Relaxed surfaces of ReIrGa2 (Fm-3m)

Miller indices refer to the conventional cell with roughly a = 6.1 Å. A slab's termination, or an adsorbate's site, needn't be the most stable one. Unless it was free, the lattice is the bulk crystal's, which may come from another functional.

A (311) slab (12 Ga, 6 Ir and 6 Re atoms, net moment 0.8 μB), relaxed in r2SCAN with the first 10 atoms held:
24
Lattice="4.2949 0 0 -2.1475 7.1224 0 0 0 25.0504" pbc="T T F"
Ga 2.147 3.237 10.465
Re 2.147 0.647 10.923
Ga 0 5.18 11.381
Ir 0 2.59 11.838
Ga 0 0 12.296
Re 2.147 4.532 12.754
Ga 2.147 1.942 13.212
Ir 0 6.475 13.67
Ga 0 3.885 14.128
Re 0 1.295 14.585
Re 0 2.637 7.252
Ga 2.147 4.471 7.371
Ir 2.147 1.926 8.184
Ga 0 6.618 8.511
Re 0 4.136 8.98
Ga 0 1.174 9.591
Ir 2.147 5.663 9.883
Ga 2.147 5.767 14.957
Ir 2.147 3.26 15.414
Ga 2.147 0.696 16.024
Re 0 5.132 16.547
Ga 0 2.62 16.931
Ir 0 0.05 16.985
Ga 2.147 4.741 17.73

A (111) slab (6 Ga, 3 Ir and 3 Re atoms, net moment 1.6 μB), relaxed in r2SCAN with the first 4 atoms held:
12
Lattice="4.2949 0 0 -2.1475 3.7195 0 0 0 24.1637" pbc="T T F"
Ir 2.147 1.24 10.767
Ga 0 0 11.644
Re 0 2.48 12.52
Ga 2.147 1.24 13.397
Ga 0 2.48 7.078
Ir 0 0 7.752
Re 2.147 1.24 8.291
Ga 0 2.48 9.923
Ir 0 0 14.287
Ga 0 2.48 15.198
Re 2.147 1.24 16.053
Ga 0 0 16.923

A (331) slab (32 Ga, 16 Ir and 16 Re atoms, net moment 10.3 μB), relaxed in r2SCAN:
64
Lattice="8.5899 0 0 2.1475 9.3606 0 0 0 25.6677" pbc="T T F"
Ga 1.928 1.354 7.532
Ga 6.656 1.45 7.561
Ir 4.268 2.682 7.846
Ga 8.409 7.834 7.916
Re 4.32 0.144 7.986
Ga 4.446 7.881 8.159
Re 10.71 9.266 8.243
Ga 8.682 4.872 8.551
Ga 4.099 5.216 8.662
Ir 1.999 6.683 8.729
Ir 6.494 6.335 8.85
Re 6.239 3.719 8.995
Re 2.217 3.491 9.103
Ga 8.487 2.214 9.503
Ir 6.485 0.421 10.078
Ir 1.996 0.53 10.086
Ga 4.259 1.845 10.058
Ga 6.354 8.509 10.387
Re 8.503 6.915 10.568
Ga 2.156 8.405 10.659
Re 4.313 6.936 10.768
Ga 2.2 5.473 10.947
Ir 8.646 4.098 11.194
Ga 6.383 5.358 11.183
Ir 4.269 3.975 11.422
Ga 6.433 2.582 11.493
Ga 2.135 2.477 11.7
Re 8.507 1.228 12.145
Re 4.34 0.974 12.351
Ga 4.284 8.877 12.502
Ga 8.63 8.923 12.541
Ir 6.552 7.414 12.743
Ir 2.038 7.366 12.924
Ga 8.549 5.856 13.126
Ga 4.306 5.903 13.166
Re 2.103 4.445 13.317
Re 6.526 4.191 13.523
Ga 4.307 2.943 13.968
Ir 2.173 1.445 14.246
Ga 8.599 2.838 14.175
Ga 0.059 0.061 14.484
Ir 6.386 1.322 14.473
Ga 6.39 9.307 14.72
Re 4.277 7.844 14.9
Ga 6.434 6.375 15.008
Re 8.677 7.865 15.1
Ga 2.236 6.271 15.28
Ga 2.183 3.575 15.61
Ir 4.446 4.889 15.582
Ir 8.547 4.999 15.589
Ga 6.545 3.206 16.165
Re 4.226 1.928 16.565
Re 8.794 1.7 16.673
Ir 2.095 8.445 16.817
Ir 6.59 8.097 16.938
Ga 2.344 0.204 17.006
Ga 6.35 0.547 17.117
Re 6.47 5.514 17.425
Ga 4.143 6.899 17.509
Re 2.123 5.275 17.682
Ir 2.175 2.737 17.822
Ga 8.771 6.946 17.752
Ga 8.377 3.969 18.107
Ga 4.514 4.065 18.135

A (110) slab (10 Ga, 5 Ir and 5 Re atoms, net moment 6.9 μB), relaxed in r2SCAN:
20
Lattice="4.2949 0 0 0 6.074 0 0 0 23.1099" pbc="T T F"
Ga 2.147 1.518 7.032
Ga 2.147 4.556 7.032
Re 0 0 7.318
Ir 0 3.037 7.496
Re 2.147 3.037 9.316
Ir 2.147 0 9.361
Ga 0 1.481 9.474
Ga 0 4.593 9.474
Re 0 0 11.555
Ga 2.147 1.506 11.555
Ir 0 3.037 11.555
Ga 2.147 4.568 11.555
Ga 0 1.481 13.636
Ga 0 4.593 13.636
Ir 2.147 0 13.749
Re 2.147 3.037 13.794
Ir 0 3.037 15.614
Re 0 0 15.792
Ga 2.147 1.518 16.078
Ga 2.147 4.556 16.078

A (531) slab (20 Ga, 10 Ir and 10 Re atoms, net moment 3.1 μB), relaxed in r2SCAN with the first 16 atoms held:
40
Lattice="7.4391 0 0 -1.2398 7.335 0 0 0 24.5302" pbc="T T F"
Ga 3.72 6.916 10.34
Re 3.72 1.886 10.597
Ga 2.48 4.191 10.853
Ir 1.24 6.497 11.11
Ga 1.24 1.467 11.367
Re 0 3.772 11.623
Ga 6.199 6.078 11.88
Ir 6.199 1.048 12.137
Ga 4.959 3.353 12.393
Re 3.72 5.658 12.65
Ga 3.72 0.629 12.907
Ir 2.48 2.934 13.163
Ga 1.24 5.239 13.42
Re 1.24 0.21 13.677
Ga 0 2.515 13.933
Ir 6.199 4.82 14.19
Ga 3.096 2.2 7.431
Ga 7.089 1.633 7.515
Ga 5.318 6.065 7.508
Re 5.135 3.544 7.902
Ir 4.884 0.544 8.072
Re 3.116 4.725 8.293
Ga 2.499 0.141 8.748
Ir 1.255 2.924 8.933
Ga -0.058 5.004 9.194
Re -1.136 7.31 9.491
Ga 6.209 2.26 9.916
Ir 4.956 4.706 10.201
Ga 4.921 7.094 14.376
Ga 3.728 4.474 14.715
Ir 2.456 6.718 15.192
Re 4.847 2.108 15.265
Ga 2.361 1.558 15.635
Re 1.409 3.976 15.831
Ir -0.101 1.14 16.045
Ga 0.1 6.252 16.143
Ga 6.525 3.543 16.707
Re 5.051 5.685 16.672
Ir 3.677 3.614 16.902
Ga 5.072 0.445 17.129

A (331) slab (16 Ga, 8 Ir and 8 Re atoms, net moment 6.9 μB), relaxed in r2SCAN with the first 12 atoms held:
32
Lattice="4.2949 0 0 2.1475 9.3606 0 0 0 25.3194" pbc="T T F"
Ga 2.147 5.419 10.744
Ir 4.295 3.941 11.092
Ga 2.147 2.463 11.44
Re 4.295 0.985 11.789
Ga 4.295 8.868 12.137
Ir 2.147 7.39 12.485
Ga 4.295 5.912 12.834
Re 2.147 4.434 13.182
Ga 4.295 2.956 13.531
Ir 2.147 1.478 13.879
Ga 0 0 14.227
Re 4.295 7.883 14.576
Ga 2.143 1.453 7.305
Ga 4.29 7.806 7.758
Re 2.142 9.323 7.753
Ga 4.291 4.926 8.339
Ir 2.143 6.453 8.463
Re 2.143 3.53 8.924
Ga 4.291 2.045 9.315
Ir 2.145 0.497 9.753
Ga 2.146 8.393 10.134
Re 4.294 6.878 10.342
Ga 2.147 6.41 14.869
Ir 4.294 5.006 15.279
Ga 2.147 3.434 15.399
Re 4.294 1.577 16.599
Ir 2.146 8.259 16.619
Ga 2.146 0.036 17.151
Re 2.147 5.296 17.25
Ga 4.294 6.789 17.279
Ir 2.146 2.502 17.548
Ga 4.294 3.983 17.889
